Relaxed structures from a DFT study of the aqueous cleavage of the Ga-N bond of Ga(OH)2(H2O)-NH2 (a cluster model of GaN) by HF; 3 further explicit waters

They can include metastable forms and fragments. Learned potentials proposed many of the starting structures.

The reactants' complex (1 F, 1 Ga, 13 H, 1 N and 6 O atoms, singlet), relaxed in B3LYP-D4 in a continuum of water:
22
pbc="F F F"
O -1.369 -2.262 2.016
Ga -0.515 -0.95 1.056
O -0.329 0.714 1.884
O 0.58 2.224 0.015
N 1.408 -1.366 0.726
F 2.285 0.814 -0.848
O -1.504 1.744 -1.517
O -1.298 -0.788 -0.624
O 0.746 -0.678 -2.55
H -1.061 -2.295 2.935
H -1.162 1.045 2.252
H 1.394 1.594 -0.402
H -0.194 2.162 -0.632
H 1.527 -2.236 0.2
H 1.93 -1.466 1.602
H 1.848 -0.602 0.176
H -2.303 2.174 -1.176
H -1.556 0.799 -1.206
H 0.234 1.707 0.832
H -2.015 -1.423 -0.77
H 1.368 -0.121 -2.032
H -0.014 -0.789 -1.937

The products' complex (1 F, 1 Ga, 13 H, 1 N and 6 O atoms, singlet), relaxed in B3LYP-D4 in a continuum of water:
22
pbc="F F F"
O 1.084 -1.372 1.39
Ga -0.724 -1.123 1.734
O -1.014 0.654 2.194
O -1.734 -1.585 0.248
N 1.914 0.522 -0.449
F -1.231 -2.184 3.148
O -0.336 2.189 0.117
O -1.436 0.319 -1.677
O 0.86 -0.381 -2.955
H 1.285 -2.282 1.124
H -0.551 0.894 3.011
H -2.669 -1.705 0.472
H 1.693 -0.232 0.253
H 1.28 1.324 -0.264
H 1.714 0.164 -1.406
H 2.893 0.814 -0.372
H -0.61 1.708 0.95
H -0.567 3.12 0.247
H -1.113 1.077 -1.143
H -1.588 -0.392 -1.001
H 0.878 -1.344 -3.066
H -0.029 -0.183 -2.557

An intermediate (1 F, 1 Ga, 13 H, 1 N and 6 O atoms, singlet), relaxed in B3LYP-D4 in a continuum of water:
22
pbc="F F F"
O -0.091 1.536 1.671
Ga 0.05 2.063 -0.087
O 1.55 1.409 -0.932
O -1.227 -1.444 -0.936
N -1.619 1.406 -0.934
F -0.038 3.881 -0.266
O 1.76 -2.038 1.516
O 1.463 -1.313 -1.171
O -0.803 -1.101 1.826
H 0.728 1.681 2.169
H -0.25 -1.486 -1.124
H -1.636 -2.162 -1.442
H -0.573 -0.138 1.809
H 1.673 -1.619 -0.259
H -2.446 1.661 -0.384
H -1.601 0.37 -1.017
H 0.827 -1.765 1.715
H 1.789 -2.99 1.697
H 1.54 -0.326 -1.123
H 1.738 1.877 -1.76
H -1.087 -1.294 0.906
H -1.748 1.794 -1.874
